Relaxed structures: I4/mmm In(110) on F-43m BN(110)

5 cells of In(110) on 6 of BN(110), with [3-3-1] along [001]; the film is strained by +2.7% and −2.5% in the plane and −0.1% along its normal. The learned potential PET-MAD placed the film on the substrate, for up to three pairs of terminations. DFT then relaxed up to 6 Å on each side of the interface, with the rest of the substrate held and the rest of the film rigid, and the same atoms of each slab alone.

The strained slab of I4/mmm In(110) alone (In25), relaxed in r2SCAN+rVV10:
25
Lattice="0 7.2211 0 -7.6592 0 0 0 0 22.4" pbc="T T F"
In -5.707 0.557 6.238
In -1.111 2.001 6.238
In -4.175 3.445 6.238
In -7.238 4.889 6.238
In -2.643 6.334 6.238
In -3.407 1.279 8.692
In -6.471 2.723 8.692
In -1.876 4.168 8.692
In -4.939 5.612 8.692
In -0.344 7.056 8.692
In -5.705 0.553 11.2
In -1.109 1.997 11.2
In -4.173 3.442 11.2
In -7.237 4.886 11.2
In -2.641 6.33 11.2
In -3.409 1.269 13.518
In -6.472 2.713 13.518
In -1.877 4.157 13.518
In -4.941 5.601 13.518
In -0.345 7.046 13.518
In -5.707 0.549 15.861
In -1.111 1.993 15.861
In -4.175 3.437 15.861
In -7.239 4.882 15.861
In -2.643 6.326 15.861
